Relaxed structures from a DFT study of the aqueous cleavage of the Si-O bond of Si(OH)2F-OSi(OH)3 (a cluster model of SiO2) by H2O2 (keeping its O-O bond); 3 further explicit waters

They can include metastable forms and fragments. Learned potentials proposed many of the starting structures.

The reactants' complex (1 F, 13 H, 11 O and 2 Si atoms, singlet), relaxed in B3LYP-D4 in a continuum of water:
27
pbc="F F F"
O -1.444 2.053 -2.703
Si -0.503 1.448 -1.522
O 0.879 2.299 -1.589
O -0.259 -0.159 -1.747
O -1.238 1.646 -0.069
Si -1.366 1.058 1.437
O 0.077 0.55 1.988
O -2.541 -0.048 1.559
F -1.801 2.284 2.37
O 0.954 -1.941 1.556
O 0.065 -3.029 1.247
O 2.352 1.394 0.526
O 2.074 -1.036 -0.707
O -1.85 -1.874 -0.296
H -2.35 1.73 -2.811
H 1.525 2.114 -0.863
H 0.617 -0.536 -1.463
H 0.314 -0.414 1.891
H -2.473 -0.795 0.911
H 1.435 -1.767 0.7
H -0.652 -2.604 0.702
H 1.679 1.229 1.221
H 3.095 1.84 0.96
H 2.79 -1.437 -1.222
H 2.43 -0.2 -0.322
H -1.364 -1.34 -0.97
H -2.446 -2.463 -0.784

The products' complex (1 F, 13 H, 11 O and 2 Si atoms, singlet), relaxed in B3LYP-D4 in a continuum of water:
27
pbc="F F F"
O 2.375 0.076 0.35
Si 1.851 -1.394 -0.117
O 1.101 -2.263 1.043
O 3.152 -2.315 -0.481
O 0.813 -1.239 -1.386
Si -2.171 -0.753 0.125
O -1.425 -1.126 1.502
O -1.805 -1.754 -1.083
F -3.762 -0.835 0.274
O -2.195 1.274 -1.48
O -1.764 0.84 -0.166
O -0.531 0.63 3.173
O 0.311 1.174 -2.497
O 0.516 1.93 0.985
H 1.718 0.789 0.561
H 0.202 -1.97 1.305
H 3.812 -1.967 -1.098
H -1.154 -0.431 2.194
H -0.842 -1.747 -1.322
H -1.319 1.292 -1.957
H 0.697 2.875 0.868
H 0.853 1.883 -2.112
H -0.104 1.245 2.531
H 0.734 -0.362 -1.841
H 0.427 1.256 -3.458
H -1.202 1.159 3.631
H -0.288 1.734 0.457

An intermediate (1 F, 13 H, 11 O and 2 Si atoms, singlet), relaxed in B3LYP-D4 in a continuum of water:
27
pbc="F F F"
O -0.765 -2.737 -0.522
Si 0.664 -1.967 -0.235
O 1.817 -2.934 -0.875
O 0.978 -1.782 1.354
O 0.491 -0.535 -0.967
Si 1.264 0.928 -1.122
O 1.622 1.537 -2.624
O 1.499 1.854 0.27
F 2.812 0.244 -1.006
O -0.461 3.073 -1.155
O -0.452 1.627 -1.171
O -3.059 -1.303 -0.007
O -2.017 0.938 0.658
O 0.028 0.63 2.271
H -0.853 -3.663 -0.25
H 2.746 -2.707 -0.717
H 0.625 -0.977 1.804
H 0.905 2.037 -3.039
H 2.419 1.897 0.571
H 0.09 3.272 -0.37
H -1.397 1.217 -0.148
H -2.291 -1.895 -0.191
H -3.548 -1.727 0.715
H -1.369 0.788 1.413
H -2.451 0.034 0.424
H 0.619 1.208 1.731
H 0.082 0.946 3.186

An intermediate (1 F, 13 H, 11 O and 2 Si atoms, singlet), relaxed in B3LYP-D4 in a continuum of water:
27
pbc="F F F"
O 0.646 -1.798 1.443
Si 1.537 -0.513 1.004
O 2.67 -0.844 -0.111
O 2.324 0.119 2.274
O 0.507 0.625 0.292
Si -0.98 1.462 0.993
O -0.424 1.001 2.485
O -0.468 2.87 0.297
F -2.425 2.117 1.604
O -3.268 0.442 -0.115
O -1.831 0.343 0.008
O 1.249 -1.685 -2.314
O 0.803 0.99 -2.156
O -0.949 -2.164 -0.733
H 0.018 -2.129 0.754
H 2.347 -1.242 -0.954
H 1.75 0.548 2.931
H -1.003 1.195 3.236
H -1.077 3.618 0.39
H -3.512 1.066 0.6
H -1.405 -1.305 -0.58
H 1.009 0.073 -2.465
H 0.411 -2.008 -1.904
H 0.662 0.827 -0.741
H 1.585 1.525 -2.369
H 1.471 -2.305 -3.024
H -1.646 -2.829 -0.842

A reactant or product on its own (1 F, 3 H, 4 O and 1 Si atoms, singlet), relaxed in B3LYP-D4 in a continuum of water:
9
pbc="F F F"
O -1.859 0.518 -0.583
O -0.901 0.729 0.492
Si 0.46 -0.16 0.13
O 1.484 0.01 1.36
O 0.192 -1.74 -0.037
F 1.055 0.446 -1.23
H -1.894 1.404 -0.994
H 1.873 0.871 1.58
H -0.409 -2.08 -0.719
